Relaxed point defects in TaTi4O12Cu3 (P63/mcm)

Each is one defect in a periodic cell, named by the atoms that it adds and removes. Nearby atoms may have rearranged, and its site needn't be the most stable one. Unless it was free, the lattice is the bulk crystal's, which may come from another functional.

O in place of one Ti atom (Cu18O73Ta6Ti23, charge -2), loosely relaxed in r2SCAN:
120
Lattice="7.6275 4.4037 0 0 8.8074 0 0 0 20.2438" pbc="T T T"
Ta 2.491 4.416 0.008
Ta 5.184 8.809 0.039
Ta 7.598 13.172 0.041
O 6.659 5.686 0.995
O 1.826 2.995 1.057
O 4.199 4.401 1.105
O 1.752 5.859 1.134
O 4.288 7.403 1.129
O 1.655 8.84 1.079
O 6.685 8.96 1.103
O 4.201 10.243 1.114
O 6.788 11.765 1.124
Ti 5.101 5.837 1.999
Ti 2.496 1.579 2.055
Ti 5.148 11.687 2.212
Ti 0.108 5.675 2.296
Ti 2.52 7.405 2.257
O 7.587 7.069 2.941
O 3.451 2.734 3.213
O 5.642 4.374 3.22
O 0.928 7.284 3.197
O 3.073 8.912 3.24
O 0.733 1.467 3.279
O 3.614 6.205 3.252
O 6.207 6.943 3.312
O 6.055 10.433 3.289
O 0.952 4.721 3.467
Cu 3.388 2.883 5.025
Cu 5.843 4.396 5.028
Cu 3.463 5.944 5.038
Cu 0.821 7.377 5.025
Cu 3.248 8.878 5.038
Cu 0.832 1.404 5.112
Cu 6.019 7.149 5.111
Cu 5.961 10.324 5.096
Cu 1.041 4.47 5.202
O 0.948 1.654 6.922
O 3.498 2.732 6.866
O 5.696 4.401 6.87
O 3.505 6.062 6.873
O 0.95 7.133 6.862
O 6.043 7.16 6.928
O 3.157 8.808 6.871
O 6.046 10.448 6.91
O 0.652 4.386 6.966
Ti 2.543 1.468 7.927
Ti 5.08 2.935 7.907
Ti 5.078 5.866 7.929
Ti 2.534 7.337 7.89
Ti 7.625 10.275 7.946
Ti 7.625 7.333 7.97
O 1.724 2.955 9.023
O 4.195 4.397 9
O 1.722 5.844 9.004
O 6.788 5.823 9.015
O 4.249 7.371 8.999
O 1.654 8.798 9.001
O 6.741 8.809 9.027
O 4.255 10.236 8.997
O 6.795 11.78 9.003
Ta 2.542 4.41 10.13
Ta 0.009 8.797 10.127
Ta 5.068 8.8 10.127
O 0.887 4.397 11.243
O 5.969 4.398 11.244
O 3.374 5.833 11.249
O 3.421 8.802 11.247
O 5.911 10.235 11.246
O 0.827 1.427 11.251
O 3.368 2.967 11.25
O 0.829 7.367 11.251
O 5.91 7.372 11.251
Ti 2.54 1.468 12.328
Ti 5.087 5.865 12.322
Ti 2.542 7.334 12.337
Ti 7.626 7.335 12.322
Ti 7.623 10.271 12.322
Ti 5.082 11.74 12.308
O 4.452 4.398 13.347
O 4.132 10.455 13.344
O 6.671 11.556 13.34
O 1.583 2.742 13.361
O 1.587 6.047 13.353
O 6.672 6.053 13.353
O 4.13 7.147 13.357
O 1.914 8.802 13.363
O 6.998 8.803 13.353
Cu 6.733 11.74 15.149
Cu 1.672 2.922 15.181
Cu 4.239 4.407 15.159
Cu 1.709 5.86 15.168
Cu 6.764 5.895 15.171
Cu 4.213 7.325 15.175
Cu 1.723 8.805 15.184
Cu 6.813 8.791 15.17
Cu 4.198 10.292 15.158
O 6.659 11.539 16.942
O 1.571 2.738 16.982
O 4.459 4.416 16.954
O 1.596 6.066 16.965
O 6.667 6.08 16.972
O 4.122 7.146 16.975
O 1.92 8.805 16.982
O 7.016 8.795 16.971
O 4.103 10.479 16.955
Ti 5.067 2.929 18.048
Ti 0.004 5.889 17.991
Ti 5.074 5.861 18.032
Ti 0.01 2.917 18.059
Ti 2.551 7.357 18.087
Ti 2.541 10.259 18.072
O 5.965 4.374 19.032
O 0.825 1.444 19.089
O 3.384 2.984 19.062
O 0.877 4.415 19.095
O 3.405 5.869 19.095
O 0.831 7.328 19.072
O 5.917 7.38 19.094
O 3.39 8.818 19.09
O 5.896 10.259 19.054

O in place of one Ti atom (Cu18O73Ta6Ti23, charge -4), loosely relaxed in r2SCAN:
120
Lattice="7.6275 4.4037 0 0 8.8074 0 0 0 20.2438" pbc="T T T"
Ta 2.572 4.397 0.086
Ta 5.113 8.879 0.075
Ta 7.623 13.187 0.071
O 6.676 5.673 0.946
O 6.702 9.004 1.013
O 1.852 2.996 1.062
O 4.226 4.44 1.103
O 1.731 5.844 1.104
O 4.295 7.421 1.105
O 1.657 8.85 1.103
O 4.282 10.286 1.113
O 6.807 11.78 1.105
Ti 5.108 2.975 2.147
Ti 5.271 6.077 2.222
Ti 2.541 7.368 2.249
Ti 2.323 1.58 2.267
Ti 0.073 5.642 2.266
O 6.657 7.102 2.848
O 3.532 2.773 3.238
O 5.705 4.485 3.246
O 3.478 6.058 3.209
O 0.948 7.213 3.205
O 3.188 8.831 3.209
O 6.08 10.544 3.242
O 1.047 1.5 3.443
O 0.789 4.54 3.416
O 5.506 7.712 3.488
Cu 3.421 2.914 5.035
Cu 5.925 4.446 5.032
Cu 3.423 5.9 5.014
Cu 0.826 7.342 5.013
Cu 3.324 8.828 5.016
Cu 5.967 10.318 5.026
Cu 0.822 1.414 5.181
Cu 0.914 4.356 5.157
Cu 5.755 7.492 5.242
O 3.492 2.729 6.871
O 5.719 4.394 6.87
O 3.512 6.043 6.861
O 0.953 7.123 6.853
O 3.16 8.801 6.86
O 6.051 10.436 6.866
O 0.924 1.622 6.981
O 0.648 4.352 6.957
O 6.054 7.149 6.988
Ti 5.075 5.838 7.924
Ti 0.006 5.851 7.901
Ti 2.542 7.327 7.866
Ti 2.548 10.263 7.917
Ti 5.092 11.721 7.876
Ti 0.001 2.914 8.014
O 1.737 2.942 9.035
O 4.203 4.374 8.995
O 1.732 5.817 8.987
O 6.786 5.801 9.036
O 4.247 7.361 8.997
O 1.662 8.775 9.002
O 6.747 8.812 9.034
O 4.272 10.218 8.984
O 6.803 11.763 8.987
Ta 2.554 4.406 10.122
Ta 0.018 8.766 10.116
Ta 5.072 8.786 10.119
O 0.837 1.409 11.238
O 3.384 2.953 11.243
O 0.898 4.382 11.231
O 5.979 4.375 11.24
O 3.389 5.82 11.236
O 0.84 7.343 11.238
O 5.92 7.355 11.236
O 3.428 8.791 11.233
O 5.919 10.222 11.24
Ti 0.009 2.915 12.311
Ti 5.104 5.846 12.319
Ti 0.004 5.851 12.32
Ti 2.554 7.32 12.334
Ti 2.55 10.266 12.316
Ti 5.092 11.722 12.312
O 1.597 2.735 13.338
O 4.46 4.384 13.335
O 1.607 6.02 13.333
O 6.69 6.032 13.339
O 4.147 7.137 13.336
O 1.915 8.786 13.337
O 7.001 8.784 13.335
O 4.143 10.427 13.332
O 6.69 11.542 13.334
Cu 4.221 10.236 15.148
Cu 6.808 11.713 15.147
Cu 1.671 2.915 15.161
Cu 4.268 4.429 15.151
Cu 1.731 5.833 15.154
Cu 6.794 5.896 15.166
Cu 4.242 7.309 15.159
Cu 1.738 8.796 15.159
Cu 6.828 8.787 15.158
O 4.486 4.429 16.93
O 1.611 6.071 16.938
O 4.142 7.148 16.948
O 1.942 8.806 16.947
O 7.047 8.802 16.947
O 4.118 10.482 16.922
O 6.692 11.533 16.924
O 1.582 2.733 16.95
O 6.681 6.097 16.953
Ti 5.09 2.941 18.022
Ti 0.022 5.875 18.037
Ti 2.543 1.472 18.054
Ti 0.011 2.941 18.098
Ti 5.104 5.879 18.063
Ti 2.566 7.344 18.067
O 3.409 2.975 19.031
O 5.973 4.374 18.995
O 0.864 7.321 19.046
O 5.916 10.276 19.01
O 0.857 1.457 19.061
O 0.895 4.412 19.065
O 3.423 5.886 19.065
O 5.937 7.379 19.065
O 3.399 8.829 19.059

O in place of one Ti atom (Cu18O73Ta6Ti23, charge -1, atomic moments summing to 1 μB), loosely relaxed in r2SCAN:
120
Lattice="7.6275 4.4037 0 0 8.8074 0 0 0 20.2438" pbc="T T T"
Ta 7.602 13.175 0.023
O 6.627 5.665 0.974
O 1.839 2.988 1.056
O 4.193 4.413 1.113
O 1.747 5.848 1.145
O 4.27 7.409 1.139
O 1.639 8.842 1.109
O 6.678 8.955 1.088
O 4.22 10.255 1.109
O 6.799 11.747 1.135
Ti 2.56 1.576 2.029
Ti 5.08 5.823 1.996
Ti 0.083 5.657 2.238
Ti 5.169 11.698 2.221
Ti 2.522 7.397 2.25
O 7.56 7.05 2.745
O 3.467 2.735 3.216
O 5.67 4.407 3.219
O 0.926 7.196 3.217
O 0.753 1.611 3.283
O 3.618 6.214 3.267
O 6.258 7.033 3.287
O 3.022 8.912 3.266
O 6.056 10.436 3.281
O 0.845 4.588 3.454
Cu 3.43 2.857 5.026
Cu 5.803 4.407 5.029
Cu 0.891 7.192 5.025
Cu 0.862 1.549 5.107
Cu 3.498 5.966 5.053
Cu 6.102 7.2 5.107
Cu 3.2 8.879 5.063
Cu 5.968 10.336 5.093
Cu 0.955 4.519 5.197
O 0.956 1.668 6.925
O 3.503 2.729 6.865
O 5.695 4.406 6.865
O 3.508 6.07 6.882
O 0.961 7.118 6.865
O 6.053 7.16 6.924
O 3.148 8.807 6.885
O 6.053 10.453 6.906
O 0.651 4.396 6.973
Ti 5.082 2.939 7.907
Ti 5.082 5.873 7.933
Ti 2.538 7.34 7.918
Ti 2.547 10.277 7.944
Ti 7.626 7.339 7.984
Ti 7.617 10.283 7.971
O 1.726 2.958 9.026
O 4.2 4.4 8.998
O 6.789 5.831 9.017
O 1.717 5.851 9.014
O 4.251 7.372 9.001
O 1.656 8.802 9.007
O 6.743 8.813 9.032
O 4.256 10.242 8.998
O 6.796 11.784 9.005
Ta 2.548 4.412 10.137
Ta 0.006 8.806 10.139
Ta 5.067 8.807 10.137
O 0.889 4.401 11.246
O 5.969 4.403 11.245
O 3.421 8.806 11.25
O 5.912 10.239 11.246
O 0.829 1.431 11.254
O 3.369 2.972 11.253
O 3.375 5.839 11.252
O 0.83 7.374 11.256
O 5.909 7.378 11.255
Ti 2.541 1.473 12.335
Ti 5.083 2.936 12.311
Ti 5.085 5.871 12.326
Ti 2.542 7.338 12.34
Ti 7.625 7.342 12.324
Ti 7.626 10.276 12.321
O 4.45 4.401 13.347
O 4.133 10.458 13.347
O 6.672 11.559 13.341
O 1.583 2.747 13.365
O 1.587 6.051 13.356
O 6.673 6.057 13.354
O 4.13 7.15 13.364
O 1.917 8.807 13.371
O 6.998 8.808 13.354
Cu 6.733 11.732 15.149
Cu 1.676 2.924 15.184
Cu 4.22 4.392 15.156
Cu 1.714 5.858 15.169
Cu 6.761 5.889 15.169
Cu 4.216 7.327 15.182
Cu 1.723 8.802 15.191
Cu 6.811 8.79 15.169
Cu 4.2 10.286 15.16
O 6.658 11.531 16.944
O 1.573 2.734 16.987
O 4.448 4.404 16.952
O 1.599 6.059 16.971
O 6.666 6.066 16.975
O 4.121 7.143 16.983
O 1.917 8.798 16.992
O 7.013 8.785 16.973
O 4.1 10.466 16.96
Ti 0.008 2.906 18.045
Ti 5.064 5.842 18.018
Ti 0.002 5.884 17.985
Ti 5.066 11.729 18.045
Ti 2.547 7.347 18.085
Ti 2.541 10.253 18.064
O 5.964 4.358 19.03
O 0.822 1.432 19.096
O 3.382 2.983 19.064
O 0.873 4.407 19.098
O 3.406 5.864 19.099
O 0.83 7.32 19.078
O 5.913 7.371 19.095
O 3.392 8.816 19.104
O 5.892 10.247 19.053
Ta 2.483 4.404 20.233
Ta 5.167 8.785 20.241

O in place of one Ti atom (Cu18O73Ta6Ti23, charge -3, atomic moments summing to 0.9 μB), loosely relaxed in r2SCAN:
120
Lattice="7.6275 4.4037 0 0 8.8074 0 0 0 20.2438" pbc="T T T"
Ta 2.539 4.381 0.06
Ta 0.003 8.772 0.059
Ta 5.133 8.855 0.057
O 6.653 5.669 0.917
O 6.697 8.962 1.048
O 1.862 2.989 1.071
O 4.236 4.441 1.102
O 1.735 5.846 1.101
O 4.295 7.395 1.107
O 1.659 8.847 1.102
O 4.293 10.278 1.104
O 6.804 11.775 1.105
Ti 5.201 5.95 2.12
Ti 5.098 11.728 2.126
Ti 2.538 7.367 2.242
Ti 2.313 1.576 2.274
Ti 0.088 5.638 2.259
O 6.653 7.13 2.872
O 3.531 2.767 3.231
O 5.719 4.498 3.229
O 3.474 6.042 3.201
O 0.956 7.204 3.202
O 3.212 8.829 3.207
O 6.076 10.513 3.239
O 1 1.496 3.424
O 0.784 4.535 3.421
O 5.532 7.562 3.479
Cu 3.428 2.909 5.032
Cu 5.876 4.401 5.027
Cu 3.424 5.909 5.01
Cu 0.877 7.301 5.016
Cu 3.254 8.845 5.022
Cu 5.993 10.383 5.034
Cu 0.87 1.418 5.179
Cu 0.902 4.382 5.17
Cu 5.723 7.703 5.274
O 3.493 2.731 6.868
O 5.709 4.406 6.862
O 3.523 6.066 6.852
O 0.964 7.123 6.857
O 3.153 8.808 6.862
O 6.063 10.454 6.869
O 0.929 1.637 6.975
O 0.647 4.366 6.964
O 6.056 7.169 6.974
Ti 0.01 5.866 7.923
Ti 5.084 5.855 7.923
Ti 2.547 7.332 7.882
Ti 2.553 10.27 7.927
Ti 5.09 11.735 7.881
Ti 0.009 2.924 8.018
O 1.74 2.948 9.032
O 4.21 4.386 8.989
O 1.735 5.831 8.99
O 6.785 5.813 9.028
O 4.25 7.368 8.995
O 1.668 8.782 9.003
O 6.753 8.821 9.035
O 4.271 10.232 8.983
O 6.8 11.77 8.986
Ta 2.561 4.411 10.124
Ta 0.018 8.779 10.117
Ta 5.075 8.794 10.119
O 0.836 1.415 11.236
O 3.382 2.962 11.243
O 0.902 4.388 11.231
O 5.982 4.381 11.238
O 3.391 5.828 11.236
O 0.838 7.352 11.24
O 5.92 7.365 11.236
O 3.429 8.796 11.233
O 5.919 10.226 11.241
Ti 0.009 2.923 12.312
Ti 0.006 5.857 12.318
Ti 5.106 5.853 12.318
Ti 2.553 7.327 12.333
Ti 2.55 10.27 12.318
Ti 5.094 11.727 12.311
O 1.597 2.74 13.342
O 4.462 4.39 13.336
O 1.605 6.029 13.339
O 6.69 6.04 13.34
O 4.148 7.143 13.339
O 1.916 8.793 13.343
O 7.003 8.79 13.34
O 4.142 10.435 13.334
O 6.69 11.548 13.333
Cu 4.276 4.431 15.15
Cu 4.216 10.237 15.15
Cu 6.806 11.707 15.145
Cu 1.672 2.907 15.165
Cu 1.729 5.84 15.159
Cu 6.789 5.902 15.165
Cu 4.24 7.299 15.16
Cu 1.742 8.797 15.164
Cu 6.828 8.789 15.161
O 4.48 4.419 16.936
O 4.121 10.472 16.933
O 6.69 11.528 16.929
O 1.585 2.73 16.959
O 1.613 6.065 16.95
O 6.683 6.085 16.96
O 4.142 7.139 16.956
O 1.942 8.802 16.958
O 7.045 8.796 16.955
Ti 0.024 5.875 18.019
Ti 5.089 11.743 18.02
Ti 0.011 2.925 18.08
Ti 5.099 5.864 18.06
Ti 2.572 7.341 18.066
Ti 2.547 10.271 18.053
O 3.407 2.977 19.045
O 5.978 4.363 18.999
O 5.918 10.257 19.025
O 0.852 1.444 19.066
O 0.903 4.407 19.077
O 3.421 5.874 19.074
O 0.859 7.322 19.052
O 5.932 7.38 19.065
O 3.404 8.821 19.072

O in place of one Ta atom (Cu18O73Ta5Ti24, charge -1), loosely relaxed in r2SCAN:
120
Lattice="7.6275 4.4037 0 0 8.8074 0 0 0 20.2438" pbc="T T T"
Ta 2.532 4.384 0.002
Ta 5.07 8.804 0.01
O 6.904 12.786 0.012
O 6.578 11.818 0.918
O 1.72 5.83 1.147
O 4.239 7.393 1.139
O 1.867 8.803 1.146
O 6.743 8.879 1.127
O 4.248 10.255 1.138
O 1.707 2.999 1.157
O 4.166 4.429 1.167
O 6.607 6.115 1.167
Ti 7.558 7.293 2.128
Ti 2.453 10.19 2.119
Ti 0.068 5.811 2.244
Ti 5.095 5.918 2.236
Ti 2.532 7.396 2.153
Ti 4.918 2.963 2.256
O 0.901 1.655 3.227
O 5.726 4.415 3.236
O 0.905 7.214 3.205
O 6.049 10.539 3.186
O 3.44 2.776 3.294
O 0.621 4.448 3.288
O 3.484 6.128 3.298
O 6.03 7.217 3.32
O 3.143 8.843 3.3
Cu 0.885 1.547 5.034
Cu 5.914 4.42 5.042
Cu 0.891 7.32 5.022
Cu 5.997 10.409 5.007
Cu 3.346 2.855 5.088
Cu 0.785 4.399 5.086
Cu 3.437 5.984 5.086
Cu 5.972 7.348 5.106
Cu 3.316 8.815 5.088
O 6.056 10.487 6.844
O 0.969 1.676 6.869
O 3.493 2.756 6.9
O 0.639 4.404 6.899
O 5.705 4.416 6.866
O 3.504 6.062 6.902
O 0.977 7.145 6.854
O 6.042 7.164 6.914
O 3.177 8.811 6.905
Ti 2.538 1.467 7.935
Ti 0.009 2.936 7.933
Ti 5.087 2.941 7.905
Ti 0.005 5.881 7.903
Ti 5.086 5.868 7.933
Ti 2.541 7.337 7.93
O 1.719 2.966 9.007
O 4.211 4.403 9.001
O 1.716 5.842 8.995
O 6.807 5.838 8.995
O 4.259 7.378 9.005
O 1.654 8.811 9
O 6.746 8.823 8.997
O 4.271 10.243 8.986
O 6.803 11.782 8.984
Ta 2.551 4.41 10.126
Ta 5.093 8.811 10.114
Ta 7.62 13.205 10.121
O 0.832 1.428 11.246
O 0.89 4.402 11.232
O 0.833 7.378 11.247
O 5.92 7.371 11.246
O 3.428 8.811 11.232
O 5.921 10.252 11.244
O 3.382 2.981 11.257
O 5.977 4.404 11.253
O 3.386 5.832 11.252
Ti 0 2.934 12.307
Ti 5.097 5.873 12.34
Ti 2.549 7.347 12.314
Ti 2.543 10.273 12.31
Ti 7.626 10.276 12.309
Ti 5.093 11.742 12.335
O 1.594 2.751 13.339
O 1.597 6.053 13.331
O 4.135 7.158 13.349
O 7.006 8.806 13.341
O 4.134 10.456 13.345
O 4.496 4.404 13.401
O 6.678 6.082 13.388
O 1.94 8.808 13.376
O 6.677 11.532 13.383
Cu 1.674 5.914 15.142
Cu 1.647 2.851 15.156
Cu 4.455 4.388 15.239
Cu 6.765 5.914 15.222
Cu 4.212 7.3 15.164
Cu 1.789 8.798 15.211
Cu 6.908 8.776 15.159
Cu 4.184 10.285 15.156
Cu 6.758 11.68 15.217
O 1.608 2.7 16.944
O 1.637 6.016 16.93
O 7.053 8.76 16.949
O 6.704 5.977 17.044
O 4.166 7.111 16.963
O 1.895 8.758 17.021
O 4.127 10.399 16.952
O 6.699 11.564 17.027
O 4.539 4.369 17.063
Ti 0.056 5.848 18.029
Ti 5.067 5.955 18.017
Ti 5.027 11.579 17.995
Ti 2.432 1.429 18.133
Ti 0.047 2.886 18.086
Ti 2.474 7.3 18.117
O 0.94 1.622 19.106
O 3.388 2.952 19.117
O 0.901 4.373 19.113
O 3.438 5.794 19.126
O 0.982 7.062 19.089
O 5.915 7.378 19.102
O 3.455 8.782 19.096
O 5.921 10.185 19.079
O 5.912 4.178 19.336

O in place of one Ta atom (Cu18O73Ta5Ti24, charge -3), loosely relaxed in r2SCAN:
120
Lattice="7.6275 4.4037 0 0 8.8074 0 0 0 20.2438" pbc="T T T"
Ta 5.07 8.798 0.001
O 6.541 5.865 0.965
O 1.706 2.958 1.127
O 4.233 7.357 1.129
O 6.727 8.734 1.112
O 1.859 8.793 1.147
O 4.231 10.204 1.132
O 4.132 4.359 1.189
O 1.709 5.798 1.162
O 6.614 11.464 1.183
Ti 2.465 7.413 2.121
Ti 2.515 10.211 2.142
Ti 7.571 10.279 2.133
Ti 4.94 5.797 2.217
Ti 7.621 7.306 2.161
Ti 5.108 11.658 2.217
O 0.892 1.574 3.195
O 0.586 4.301 3.231
O 0.905 7.121 3.236
O 6.033 7.062 3.197
O 3.475 2.655 3.298
O 5.701 4.361 3.25
O 3.454 6.044 3.297
O 3.144 8.766 3.308
O 6.02 10.371 3.323
Cu 0.865 1.442 5.013
Cu 0.8 4.36 5.023
Cu 5.903 4.391 5.049
Cu 0.875 7.274 5.037
Cu 5.966 7.273 5.009
Cu 3.42 2.842 5.082
Cu 3.384 5.915 5.092
Cu 3.384 8.771 5.091
Cu 5.923 10.208 5.103
O 0.979 1.648 6.848
O 6.056 7.135 6.85
O 3.511 2.746 6.905
O 0.639 4.402 6.856
O 5.722 4.392 6.877
O 3.504 6.049 6.909
O 0.971 7.14 6.871
O 3.191 8.797 6.91
O 6.043 10.443 6.91
Ti 0.012 2.928 7.874
Ti 0.018 5.866 7.906
Ti 5.095 5.865 7.906
Ti 2.545 7.336 7.931
Ti 2.547 10.272 7.914
Ti 5.098 11.741 7.923
O 1.722 2.968 8.991
O 4.217 4.402 9.007
O 1.724 5.826 8.998
O 6.82 5.831 8.982
O 4.275 7.37 8.998
O 1.661 8.802 9.003
O 6.755 8.791 8.992
O 4.267 10.233 9.005
O 6.818 11.773 8.998
Ta 0 0.001 10.124
Ta 2.555 4.386 10.129
Ta 5.108 8.805 10.119
O 0.844 1.423 11.248
O 0.897 4.4 11.235
O 3.389 5.826 11.249
O 0.837 7.375 11.249
O 5.927 7.362 11.248
O 3.443 8.805 11.24
O 3.394 2.969 11.258
O 5.988 4.391 11.259
O 5.924 10.238 11.254
Ti 0.01 2.925 12.325
Ti 0.008 5.871 12.33
Ti 5.099 5.867 12.343
Ti 2.55 7.339 12.312
Ti 2.557 10.264 12.336
Ti 5.101 11.736 12.368
O 1.611 2.761 13.334
O 1.61 6.046 13.333
O 4.143 7.155 13.338
O 7.014 8.801 13.345
O 4.484 4.4 13.395
O 6.691 6.059 13.379
O 1.936 8.802 13.372
O 4.14 10.453 13.383
O 6.691 11.542 13.398
Cu 1.741 3.002 15.138
Cu 4.331 4.403 15.232
Cu 1.721 5.88 15.151
Cu 6.798 5.875 15.21
Cu 4.194 7.345 15.151
Cu 1.751 8.821 15.202
Cu 6.886 8.838 15.166
Cu 4.259 10.325 15.215
Cu 6.806 11.776 15.233
O 1.656 2.808 16.913
O 1.607 6.104 16.932
O 4.124 7.192 16.945
O 7.067 8.861 16.95
O 4.528 4.444 17.039
O 6.71 6.068 17.015
O 1.911 8.859 17.003
O 4.207 10.549 17.008
O 6.716 11.661 17.054
Ti 0.085 2.953 18.035
Ti 5.061 6.012 18.017
Ti 2.52 1.515 18.084
Ti 0.044 5.928 18.093
Ti 2.443 7.37 18.124
Ti 5.115 11.755 18.094
O 1.042 1.767 19.062
O 3.433 3.027 19.125
O 0.9 4.444 19.111
O 3.372 5.86 19.108
O 0.948 7.19 19.099
O 5.925 7.439 19.058
O 3.467 8.829 19.076
O 5.92 10.244 19.108
O 5.76 4.596 19.32
Ta 2.53 4.408 20.242
O 6.888 4.881 20.188

O in place of one Ta atom (Cu18O73Ta5Ti24, charge -5), loosely relaxed in r2SCAN:
120
Lattice="7.6275 4.4037 0 0 8.8074 0 0 0 20.2438" pbc="T T T"
Ta 2.503 4.404 0.037
O 4.245 7.387 1.135
O 6.724 8.809 1.142
O 4.245 10.23 1.135
O 1.686 2.981 1.174
O 1.687 5.827 1.177
O 6.635 6.059 1.209
O 1.885 8.808 1.188
O 6.64 11.561 1.212
O 4.083 4.404 1.256
Ti 5.098 5.884 2.192
Ti 7.568 7.301 2.177
Ti 2.509 7.389 2.158
Ti 2.505 10.227 2.163
Ti 7.569 10.316 2.181
Ti 5.1 11.729 2.19
O 0.917 1.632 3.263
O 3.49 2.689 3.313
O 0.549 4.405 3.309
O 5.712 4.404 3.278
O 3.489 6.122 3.313
O 0.919 7.177 3.264
O 6.004 7.166 3.337
O 3.155 8.808 3.324
O 6.003 10.448 3.336
Cu 0.875 1.495 5.058
Cu 3.428 2.866 5.088
Cu 0.764 4.404 5.082
Cu 5.911 4.4 5.067
Cu 3.432 5.95 5.087
Cu 0.876 7.314 5.061
Cu 5.893 7.41 5.104
Cu 3.44 8.806 5.093
Cu 5.895 10.208 5.104
O 0.975 1.656 6.89
O 3.512 2.764 6.916
O 0.66 4.404 6.914
O 5.742 4.404 6.898
O 3.514 6.047 6.916
O 0.974 7.154 6.892
O 6.049 7.173 6.92
O 3.211 8.808 6.916
O 6.05 10.444 6.92
Ti 0.022 2.935 7.921
Ti 0.021 5.873 7.922
Ti 5.104 5.871 7.921
Ti 2.557 7.34 7.921
Ti 2.558 10.276 7.919
Ti 5.104 11.745 7.92
O 1.737 2.971 9.009
O 4.225 4.405 9.018
O 1.738 5.835 9.008
O 6.826 5.834 9.005
O 4.272 7.375 9.015
O 1.674 8.808 9.008
O 6.76 8.808 9.019
O 4.273 10.24 9.012
O 6.825 11.779 9.007
Ta 2.57 4.403 10.131
Ta 0.02 8.807 10.134
Ta 5.099 8.807 10.126
O 0.862 1.425 11.245
O 0.904 4.402 11.222
O 5.989 4.402 11.238
O 0.861 7.381 11.248
O 5.926 7.371 11.244
O 5.927 10.243 11.242
O 3.394 2.969 11.253
O 3.395 5.836 11.251
O 3.451 8.806 11.263
Ti 0.019 2.933 12.314
Ti 0.018 5.87 12.314
Ti 5.101 5.87 12.341
Ti 5.103 11.744 12.341
Ti 2.568 7.34 12.359
Ti 2.57 10.273 12.359
O 1.613 2.774 13.332
O 1.614 6.029 13.331
O 6.713 6.035 13.322
O 7.008 8.805 13.326
O 6.712 11.575 13.325
O 4.478 4.403 13.37
O 4.157 7.145 13.383
O 1.939 8.806 13.388
O 4.158 10.467 13.382
Cu 1.745 3.009 15.147
Cu 1.75 5.793 15.148
Cu 6.764 5.927 15.143
Cu 6.768 11.689 15.145
Cu 4.264 4.414 15.208
Cu 4.271 7.239 15.229
Cu 1.771 8.806 15.221
Cu 6.893 8.807 15.156
Cu 4.276 10.378 15.227
O 1.646 2.761 16.916
O 1.645 6.046 16.917
O 6.687 6.163 16.901
O 7.101 8.807 16.934
O 6.692 11.456 16.906
O 4.478 4.405 16.998
O 4.17 7.07 17.012
O 1.953 8.808 17
O 4.174 10.542 17.01
Ti 0.062 2.904 18.042
Ti 0.064 5.897 18.047
Ti 2.527 1.495 18.109
Ti 5.141 2.981 18.12
Ti 5.132 5.832 18.137
Ti 2.52 7.32 18.109
O 6.496 4.425 18.609
O 0.984 1.67 19.048
O 3.349 2.979 19.144
O 0.887 4.402 19.115
O 3.353 5.834 19.146
O 0.982 7.136 19.051
O 5.932 7.379 19.1
O 3.478 8.809 19.091
O 5.935 10.236 19.099
O 5.405 4.389 19.525
Ta 5.093 8.81 20.236
